Relaxed surfaces of Pt3CuAlSn3Te4 (P1)

Miller indices refer to the conventional cell with roughly a = 6.5 Å, b = 6.5 Å, c = 6.5 Å, alpha = 89.8°, beta = 89.7°, gamma = 89.5°. A slab's termination, or an adsorbate's site, needn't be the most stable one. Unless it was free, the lattice is the bulk crystal's, which may come from another functional.

A (010) slab (2 Al, 2 Cu, 6 Pt, 6 Sn and 8 Te atoms), relaxed in RPBE with the first 12 atoms held:
24
Lattice="6.5884 0 0 0.0974 6.6102 0 0 0 25.7791" pbc="T T F"
Sn 1.055 2.423 10.325
Sn 2.715 5.723 10.388
Pt 3.523 3.257 11.12
Pt 0.293 6.608 11.219
Te 4.325 0.835 12.036
Te 6 4.104 12.037
Te 1.042 0.83 13.742
Te 2.731 4.099 13.744
Cu 3.505 0.03 14.486
Pt 0.154 3.294 14.573
Al 4.469 2.76 15.414
Sn 6.016 5.795 15.439
Te 1.123 1.452 7.139
Te 2.688 4.758 7.359
Cu 3.429 0.614 8.107
Pt 0.159 3.732 8.14
Sn 5.977 6.263 8.673
Al 4.412 3.032 8.776
Sn 1.163 2.672 17.034
Sn 2.851 5.997 17.081
Pt 3.727 3.514 17.612
Pt 0.263 0.217 17.715
Te 4.48 1.17 18.641
Te 6.092 4.455 18.705

A (010) slab (2 Al, 2 Cu, 6 Pt, 6 Sn and 8 Te atoms), relaxed in RPBE with the first 12 atoms held:
24
Lattice="6.5884 0 0 0.0974 6.6102 0 0 0 25.7791" pbc="T T F"
Te 1.123 1.452 5.889
Te 2.688 4.758 6.109
Cu 3.429 0.614 6.857
Pt 0.159 3.732 6.89
Sn 5.977 6.263 7.423
Al 4.412 3.032 7.526
Sn 1.055 2.423 9.075
Sn 2.715 5.723 9.138
Pt 3.523 3.257 9.87
Pt 0.293 6.608 9.969
Te 4.325 0.835 10.786
Te 6 4.104 10.787
Te 1.033 0.775 12.543
Te 2.733 4.042 12.533
Cu 3.481 0.024 13.247
Pt 0.165 3.234 13.332
Al 4.467 2.544 14.091
Sn 5.927 5.67 14.149
Sn 1.152 2.563 15.782
Sn 2.801 5.875 15.832
Pt 3.721 3.396 16.3
Pt 0.226 0.108 16.431
Te 4.457 1.067 17.352
Te 6.059 4.352 17.423

A (010) slab with O added as an adsorbate (2 Al, 2 Cu, 1 O, 6 Pt, 6 Sn and 8 Te atoms), relaxed in RPBE with the first 12 atoms held:
25
Lattice="6.5884 0 0 0.0974 6.6102 0 0 0 25.7791" pbc="T T F"
Te 6.092 4.455 5.824
Te 4.48 1.17 5.888
Pt 0.263 0.217 6.814
Pt 3.727 3.514 6.917
Sn 2.851 5.997 7.449
Sn 1.163 2.672 7.495
Al 4.469 2.76 9.115
Sn 6.016 5.795 9.09
Cu 3.505 0.03 10.043
Pt 0.154 3.294 9.956
Te 1.042 0.83 10.787
Te 2.731 4.099 10.785
Te 4.306 0.798 12.549
Te 6.022 4.107 12.535
Pt 0.186 0.021 13.355
Pt 3.572 3.241 13.384
Sn 2.648 5.594 14.11
Sn 1.121 2.405 14.207
Al 4.469 2.766 15.711
Sn 6.121 6.165 15.9
O 4.389 0.997 16.025
Pt 0.132 3.567 16.45
Cu 2.792 0.104 16.619
Te 2.702 4.302 17.337
Te 0.778 1.313 17.713

A (010) slab (2 Al, 2 Cu, 6 Pt, 6 Sn and 8 Te atoms), relaxed in RPBE with the first 12 atoms held:
24
Lattice="6.5884 0 0 0.0974 6.6102 0 0 0 25.7791" pbc="T T F"
Te 6.092 4.455 5.824
Te 4.48 1.17 5.888
Pt 0.263 0.217 6.814
Pt 3.727 3.514 6.917
Sn 2.851 5.997 7.449
Sn 1.163 2.672 7.495
Al 4.469 2.76 9.115
Sn 6.016 5.795 9.09
Cu 3.505 0.03 10.043
Pt 0.154 3.294 9.956
Te 1.042 0.83 10.787
Te 2.731 4.099 10.785
Te 6.028 4.116 12.543
Te 4.297 0.797 12.573
Pt 0.171 0.04 13.348
Pt 3.585 3.26 13.385
Sn 2.6 5.591 14.138
Sn 1.155 2.394 14.197
Al 4.52 3.058 15.736
Sn 6.004 6.334 15.914
Cu 3.512 0.723 16.425
Pt 0.243 3.805 16.36
Te 2.784 4.845 17.1
Te 1.212 1.536 17.36

A (010) slab with CO added as an adsorbate (2 Al, 1 C, 2 Cu, 1 O, 6 Pt, 6 Sn and 8 Te atoms), relaxed in RPBE with the first 12 atoms held:
26
Lattice="6.5884 0 0 0.0974 6.6102 0 0 0 25.7791" pbc="T T F"
Te 6.092 4.455 5.824
Te 4.48 1.17 5.888
Pt 0.263 0.217 6.814
Pt 3.727 3.514 6.917
Sn 2.851 5.997 7.449
Sn 1.163 2.672 7.495
Al 4.469 2.76 9.115
Sn 6.016 5.795 9.09
Cu 3.505 0.03 10.043
Pt 0.154 3.294 9.956
Te 1.042 0.83 10.787
Te 2.731 4.099 10.785
Te 6.03 4.138 12.517
Te 4.324 0.808 12.561
Pt 0.212 0.074 13.344
Pt 3.573 3.251 13.365
Sn 2.641 5.609 14.081
Sn 1.093 2.503 14.278
Al 4.476 2.932 15.702
Sn 6.074 6.284 15.871
Cu 3.53 0.59 16.402
Pt 0.163 3.667 16.648
Te 2.774 4.732 17.04
Te 1.273 1.279 17.51
C 6.069 4.027 18.417
O 5.705 4.172 19.503

A (010) slab with CO added as an adsorbate (2 Al, 1 C, 2 Cu, 1 O, 6 Pt, 6 Sn and 8 Te atoms), relaxed in RPBE with the first 12 atoms held:
26
Lattice="6.5884 0 0 0.0974 6.6102 0 0 0 25.7791" pbc="T T F"
Te 1.123 1.452 5.889
Te 2.688 4.758 6.109
Cu 3.429 0.614 6.857
Pt 0.159 3.732 6.89
Sn 5.977 6.263 7.423
Al 4.412 3.032 7.526
Sn 1.055 2.423 9.075
Sn 2.715 5.723 9.138
Pt 3.523 3.257 9.87
Pt 0.293 6.608 9.969
Te 4.325 0.835 10.786
Te 6 4.104 10.787
Te 1.046 0.788 12.522
Te 2.727 4.066 12.525
Cu 3.527 0.027 13.243
Pt 0.149 3.255 13.319
Al 4.456 2.528 14.031
Sn 6.042 5.731 14.255
Sn 1.132 2.532 15.731
Sn 2.868 5.793 15.746
Pt 3.7 3.304 16.267
Pt 0.328 0.025 16.675
Te 4.415 0.984 17.329
Te 6.012 4.154 17.487
C 0.999 0.38 18.458
O 1.296 0.543 19.561
